Relaxed structures from a DFT study of the bcc Ta(110) / hcp Ru(0001) junction

They can include metastable forms and reference structures, such as a clean host or a free molecule. Learned potentials proposed many of the starting structures, and made any amorphous part.

The stack (Ru55Ta45), relaxed in r2SCAN under constraints:
100
Lattice="4.6788 0 0 -2.3394 14.8725 0 0 0 34" pbc="T T F"
Ta 2.339 0 6.5
Ta 0 1.653 6.5
Ta 2.339 3.305 6.5
Ta 0 4.957 6.5
Ta 2.339 6.61 6.5
Ta 0 8.262 6.5
Ta 2.339 9.915 6.5
Ta 0 11.567 6.5
Ta 2.339 13.22 6.5
Ta 0 0 8.836
Ta 2.339 1.653 8.836
Ta 0 3.305 8.836
Ta 2.339 4.957 8.836
Ta 0 6.61 8.836
Ta 2.339 8.262 8.836
Ta 0 9.915 8.836
Ta 2.339 11.567 8.836
Ta 0 13.22 8.836
Ta 2.331 3.308 11.143
Ta 2.33 -0.001 11.159
Ta -0.008 1.657 11.162
Ta -0.006 4.958 11.154
Ta 2.339 6.62 11.182
Ta 0.001 8.269 11.168
Ta 2.339 9.904 11.156
Ta -0.003 11.559 11.168
Ta 2.331 13.216 11.161
Ta -0.002 3.363 13.437
Ta 0.039 0.026 13.487
Ta 2.368 1.704 13.47
Ta 2.307 4.964 13.511
Ta -0.017 6.604 13.459
Ta 0.029 9.847 13.471
Ta 2.392 11.534 13.467
Ta 0.045 13.203 13.477
Ta 2.326 8.249 13.569
Ru 2.353 3.29 15.544
Ru -0.1 5.06 15.535
Ru 2.266 6.547 15.589
Ru -0.106 8.079 15.571
Ru 2.4 10.021 15.563
Ta 2.508 0.048 15.744
Ta 0.156 11.436 15.749
Ta 2.543 13.227 15.724
Ta 0.119 1.79 15.755
Ta 1.354 5.141 17.804
Ta 1.407 7.881 17.844
Ta 3.659 3.697 17.922
Ru -0.958 6.517 17.893
Ta -0.972 9.335 17.896
Ru 1.237 10.552 18.042
Ru -1.188 11.967 18.002
Ru -1.184 14.673 17.971
Ru 3.576 1.082 18.065
Ru 1.265 2.449 18.07
Ta 1.081 13.283 18.118
Ru 2.852 5.195 20.129
Ru 2.854 7.848 20.137
Ru 0.456 1.119 20.181
Ru 2.81 2.462 20.227
Ru 0.498 3.826 20.176
Ru 0.494 6.512 20.153
Ru 0.488 9.208 20.19
Ru 2.798 10.576 20.191
Ru 0.442 11.89 20.207
Ru -1.866 13.286 20.196
Ru 0.434 14.655 20.234
Ru 3.601 1.114 22.346
Ru 1.249 2.466 22.339
Ru 3.599 3.827 22.298
Ru 1.264 5.176 22.298
Ru 1.265 7.857 22.302
Ru -1.085 9.215 22.295
Ru -1.105 11.926 22.343
Ru 1.242 13.275 22.305
Ru -1.112 14.63 22.339
Ru 3.61 6.517 22.355
Ru 1.257 10.565 22.354
Ru 0.472 1.109 24.444
Ru 2.811 2.461 24.444
Ru 0.472 3.813 24.444
Ru 2.811 5.165 24.444
Ru 0.472 6.517 24.444
Ru 2.811 7.869 24.444
Ru 0.472 9.221 24.444
Ru 2.811 10.573 24.444
Ru 0.472 11.925 24.444
Ru -1.868 13.277 24.444
Ru 0.472 14.629 24.444
Ru 3.59 1.109 26.576
Ru 1.251 2.461 26.576
Ru 3.59 3.813 26.576
Ru 1.251 5.165 26.576
Ru 3.59 6.517 26.576
Ru 1.251 7.869 26.576
Ru -1.088 9.221 26.576
Ru 1.251 10.573 26.576
Ru -1.088 11.925 26.576
Ru 1.251 13.277 26.576
Ru -1.088 14.629 26.576

The stack (Ru55Ta45), relaxed in r2SCAN under constraints:
100
Lattice="4.6788 0 0 -2.3394 14.8725 0 0 0 34" pbc="T T F"
Ta 2.339 0 6.5
Ta 0 1.653 6.5
Ta 2.339 3.305 6.5
Ta 0 4.957 6.5
Ta 2.339 6.61 6.5
Ta 0 8.262 6.5
Ta 2.339 9.915 6.5
Ta 0 11.567 6.5
Ta 2.339 13.22 6.5
Ta 0 0 8.836
Ta 2.339 1.653 8.836
Ta 0 3.305 8.836
Ta 2.339 4.957 8.836
Ta 0 6.61 8.836
Ta 2.339 8.262 8.836
Ta 0 9.915 8.836
Ta 2.339 11.567 8.836
Ta 0 13.22 8.836
Ta 0.012 1.662 11.144
Ta 2.359 13.217 11.148
Ta 0.019 14.869 11.144
Ta 2.337 3.33 11.162
Ta -0.014 4.966 11.17
Ta 2.322 6.617 11.166
Ta -0.01 8.257 11.16
Ta 2.34 9.892 11.174
Ta 0.007 11.557 11.151
Ta 2.36 1.611 13.389
Ta -0.062 6.68 13.434
Ta 0.05 13.169 13.443
Ta -0.011 3.274 13.512
Ta 2.295 4.999 13.525
Ta 0.007 9.947 13.472
Ta 2.361 11.555 13.483
Ta -2.282 14.838 13.483
Ta 2.31 8.296 13.582
Ru 0.035 11.528 15.537
Ru 0.034 1.518 15.554
Ru 2.213 6.653 15.627
Ru 2.464 13.108 15.597
Ta 2.4 3.123 15.735
Ta -0.074 5.063 15.685
Ru 2.373 10.098 15.672
Ta 0.168 14.782 15.703
Ta 0.007 8.449 15.837
Ru 0.874 10.228 17.89
Ru -1.545 11.626 17.88
Ta 0.708 12.87 17.926
Ta -1.659 14.372 17.913
Ru 3.117 0.922 17.988
Ta 0.854 2.217 18.006
Ta 3.379 6.431 18.009
Ru 3.195 9.005 18.031
Ru 3.34 3.651 18.089
Ta 1.122 4.925 18.1
Ru 0.912 7.585 18.102
Ru 2.408 10.362 20.14
Ru 0.083 14.399 20.126
Ru 0.073 0.875 20.216
Ru 2.456 2.245 20.193
Ru 0.097 8.988 20.161
Ru 0.054 11.662 20.154
Ru 2.425 13.018 20.155
Ru 0.114 3.579 20.309
Ru 2.49 4.93 20.277
Ru 0.127 6.289 20.287
Ru 2.451 7.651 20.253
Ru 0.9 2.212 22.344
Ru 3.23 9.014 22.339
Ru 0.89 10.347 22.328
Ru 0.867 13.04 22.301
Ru -1.461 14.387 22.319
Ru 3.212 0.87 22.378
Ru 3.224 3.571 22.409
Ru 0.894 4.934 22.382
Ru 3.229 6.305 22.362
Ru 0.888 7.66 22.378
Ru -1.461 11.694 22.353
Ru 0.104 0.878 24.473
Ru 2.443 2.23 24.473
Ru 0.104 3.582 24.473
Ru 2.443 4.934 24.473
Ru 0.104 6.286 24.473
Ru 2.443 7.639 24.473
Ru 0.104 8.991 24.473
Ru 2.443 10.343 24.473
Ru 0.104 11.695 24.473
Ru 2.443 13.047 24.473
Ru 0.104 14.399 24.473
Ru 3.222 0.878 26.605
Ru 0.883 2.23 26.605
Ru 3.222 3.582 26.605
Ru 0.883 4.934 26.605
Ru 3.222 6.286 26.605
Ru 0.883 7.639 26.605
Ru 3.222 8.991 26.605
Ru 0.883 10.343 26.605
Ru -1.456 11.695 26.605
Ru 0.883 13.047 26.605
Ru -1.456 14.399 26.605

The stack (Ru55Ta45), relaxed in r2SCAN under constraints:
100
Lattice="4.6788 0 0 -2.3394 14.8725 0 0 0 34" pbc="T T F"
Ta 2.339 0 6.5
Ta 0 1.653 6.5
Ta 2.339 3.305 6.5
Ta 0 4.957 6.5
Ta 2.339 6.61 6.5
Ta 0 8.262 6.5
Ta 2.339 9.915 6.5
Ta 0 11.567 6.5
Ta 2.339 13.22 6.5
Ta 0 0 8.836
Ta 2.339 1.653 8.836
Ta 0 3.305 8.836
Ta 2.339 4.957 8.836
Ta 0 6.61 8.836
Ta 2.339 8.262 8.836
Ta 0 9.915 8.836
Ta 2.339 11.567 8.836
Ta 0 13.22 8.836
Ta 2.34 0.02 11.143
Ta 2.34 9.899 11.128
Ta -0.005 11.57 11.14
Ta -0.001 1.669 11.17
Ta 2.332 3.316 11.183
Ta -0.007 4.951 11.171
Ta 2.341 6.6 11.183
Ta 0.004 8.242 11.153
Ta 2.334 13.228 11.154
Ta 0.003 0.059 13.436
Ta 0.014 9.916 13.36
Ta 2.351 1.637 13.514
Ta 2.327 4.896 13.496
Ta -0.004 6.579 13.514
Ta 2.35 8.277 13.509
Ta 2.347 11.569 13.471
Ta 0.011 13.256 13.458
Ta -0.01 3.322 13.555
Ru 0.013 14.766 15.541
Ru 0.027 1.732 15.577
Ru 2.319 3.132 15.585
Ru -0.033 5.085 15.588
Ru 2.372 10.025 15.586
Ta 0.112 8.369 15.69
Ta -0.013 11.547 15.656
Ta 2.382 13.429 15.73
Ta 2.324 6.462 15.8
Ta 3.341 1.06 17.845
Ta 3.462 3.935 17.861
Ru 1.039 2.548 17.992
Ta -1.31 9.139 17.964
Ru 0.927 13.296 17.957
Ru -1.375 14.738 18.004
Ru 1.157 5.229 18.097
Ru 3.54 6.536 18.064
Ru 1.139 7.81 18.066
Ta 1.015 10.54 18.066
Ta -1.373 12.059 18.06
Ru 0.283 1.187 20.163
Ru 2.621 2.506 20.185
Ru 0.322 3.845 20.17
Ru 2.665 5.196 20.236
Ru 0.34 6.54 20.218
Ru 0.306 9.23 20.234
Ru 2.646 10.61 20.246
Ru 0.291 11.99 20.243
Ru 2.572 13.364 20.167
Ru 0.245 14.684 20.162
Ru 2.651 7.904 20.258
Ru 3.412 1.148 22.305
Ru 3.427 3.843 22.313
Ru -1.281 11.986 22.35
Ru 1.068 2.505 22.37
Ru 1.082 5.198 22.361
Ru 3.435 6.552 22.364
Ru 1.087 7.9 22.38
Ru -1.261 9.26 22.365
Ru 1.059 10.615 22.358
Ru 1.064 13.328 22.381
Ru -1.273 14.682 22.358
Ru 0.292 1.15 24.474
Ru 2.631 2.502 24.474
Ru 0.292 3.854 24.474
Ru 2.631 5.206 24.474
Ru 0.292 6.558 24.474
Ru 2.631 7.91 24.474
Ru 0.292 9.262 24.474
Ru 2.631 10.614 24.474
Ru 0.292 11.966 24.474
Ru -2.048 13.318 24.474
Ru 0.292 14.67 24.474
Ru 3.41 1.15 26.606
Ru 1.071 2.502 26.606
Ru 3.41 3.854 26.606
Ru 1.071 5.206 26.606
Ru 3.41 6.558 26.606
Ru 1.071 7.91 26.606
Ru -1.268 9.262 26.606
Ru 1.071 10.614 26.606
Ru -1.268 11.966 26.606
Ru 1.071 13.318 26.606
Ru -1.268 14.67 26.606

One of the parted halves (Ru55), relaxed in r2SCAN with the first 22 atoms held:
55
Lattice="4.6788 0 0 -2.3394 14.8725 0 0 0 34" pbc="T T F"
Ru 0.104 0.878 24.473
Ru 2.443 2.23 24.473
Ru 0.104 3.582 24.473
Ru 2.443 4.934 24.473
Ru 0.104 6.286 24.473
Ru 2.443 7.639 24.473
Ru 0.104 8.991 24.473
Ru 2.443 10.343 24.473
Ru 0.104 11.695 24.473
Ru 2.443 13.047 24.473
Ru 0.104 14.399 24.473
Ru 3.222 0.878 26.605
Ru 0.883 2.23 26.605
Ru 3.222 3.582 26.605
Ru 0.883 4.934 26.605
Ru 3.222 6.286 26.605
Ru 0.883 7.639 26.605
Ru 3.222 8.991 26.605
Ru 0.883 10.343 26.605
Ru -1.456 11.695 26.605
Ru 0.883 13.047 26.605
Ru -1.456 14.399 26.605
Ru 3.225 0.879 18.137
Ru 0.883 2.232 18.138
Ru 3.225 3.584 18.137
Ru 0.882 4.935 18.137
Ru 3.225 6.286 18.136
Ru 0.882 7.641 18.137
Ru 3.224 8.991 18.137
Ru 0.883 10.344 18.137
Ru -1.455 11.694 18.137
Ru 0.885 13.049 18.137
Ru -1.456 14.398 18.137
Ru 0.105 0.879 20.188
Ru 2.444 2.231 20.188
Ru 0.105 3.583 20.188
Ru 2.444 4.935 20.188
Ru 0.104 6.287 20.188
Ru 2.443 7.639 20.188
Ru 0.104 8.991 20.188
Ru 2.444 10.343 20.188
Ru 0.105 11.696 20.188
Ru 2.444 13.047 20.188
Ru 0.105 14.399 20.188
Ru 3.226 0.881 22.339
Ru 0.886 2.233 22.339
Ru 3.226 3.585 22.338
Ru 0.886 4.937 22.338
Ru 3.226 6.289 22.339
Ru 0.886 7.641 22.339
Ru 3.226 8.993 22.338
Ru 0.886 10.345 22.339
Ru -1.453 11.697 22.339
Ru 0.886 13.049 22.339
Ru -1.453 14.401 22.338
